Relaxed crystal structures

RaFeO3 (C2/c), relaxed in r2SCAN+U:
{"group": "C2/c", "cell": {"a": 5.874, "b": 10.16, "c": 5.022, "beta": 92.23}, "sites": [["Ra", "4e", 0, 0.3336, 0.25], ["Fe", "4a", 0, 0, 0], ["O", "4e", 0, 0.857, 0.25], ["O", "8f", 0.2218, 0.075, 0.3007]]}

RaFeO3 (C2/c), relaxed in r2SCAN+U:
{"group": "C2/c", "cell": {"a": 10.174, "b": 5.879, "c": 10.022, "beta": 92.34}, "sites": [["Ra", "8f", 0.3331, 0.0101, 0.1267], ["Fe", "4a", 0, 0, 0], ["Fe", "4e", 0, 0.0265, 0.25], ["O", "8f", 0.8513, 0.0105, 0.0973], ["O", "8f", 0.075, 0.239, 0.1414], ["O", "8f", 0.0705, 0.8012, 0.1364]]}

Ra2FeGeO6 (Pmc21), relaxed in r2SCAN+U:
{"group": "Pmc2_1", "cell": {"a": 5.898, "b": 11.769, "c": 4.776}, "sites": [["Ra", "2a", 0, 0.197, 0], ["Ra", "2b", 0.5, 0.3679, 0.4573], ["Fe", "2a", 0, 0.4992, 0.6996], ["Ge", "2b", 0.5, 0.0833, 0.5675], ["O", "2a", 0, 0.3812, 0.4458], ["O", "2b", 0.5, 0.0596, 0.9418], ["O", "4c", 0.215, 0.4311, 0.9506], ["O", "4c", 0.2586, 0.1611, 0.4988]]}

Ra2FePdO6 (P2/c), relaxed in r2SCAN+U:
{"group": "P2/c", "cell": {"a": 5.876, "b": 10.15, "c": 5.166, "beta": 93.81}, "sites": [["Ra", "2e", 0, 0.3329, 0.25], ["Ra", "2f", 0.5, 0.8337, 0.25], ["Fe", "2a", 0, 0, 0], ["Pd", "2b", 0.5, 0.5, 0], ["O", "2e", 0, 0.859, 0.25], ["O", "4g", 0.2205, 0.0753, 0.312], ["O", "2f", 0.5, 0.348, 0.25], ["O", "4g", 0.7282, 0.5756, 0.2678]]}

Ra2FePdO6 (R3m), relaxed in r2SCAN+U:
{"group": "R3m", "cell": {"a": 5.816, "c": 29.039}, "sites": [["Ra", "3a", 0, 0, 0.1285], ["Ra", "3a", 0, 0, 0.8797], ["Ra", "3a", 0, 0, 0.2939], ["Ra", "3a", 0, 0, 0.715], ["Fe", "3a", 0, 0, 0.0015], ["Fe", "3a", 0, 0, 0.412], ["Pd", "3a", 0, 0, 0.5032], ["Pd", "3a", 0, 0, 0.5957], ["O", "9b", 0.146, 0.854, 0.4576], ["O", "9b", 0.8504, 0.1496, 0.5496], ["O", "9b", 0.17, 0.83, 0.6338], ["O", "9b", 0.842, 0.158, 0.3801]]}

Ra2FePdO6 (C2/m), relaxed in r2SCAN+U:
{"group": "C2/m", "cell": {"a": 10.284, "b": 5.826, "c": 5.099, "beta": 86.99}, "sites": [["Ra", "4i", 0.329, 0, 0.2496], ["Fe", "2a", 0, 0, 0], ["Pd", "2c", 0, 0, 0.5], ["O", "4i", 0.8421, 0, 0.2813], ["O", "8j", 0.0692, 0.2208, 0.2239]]}
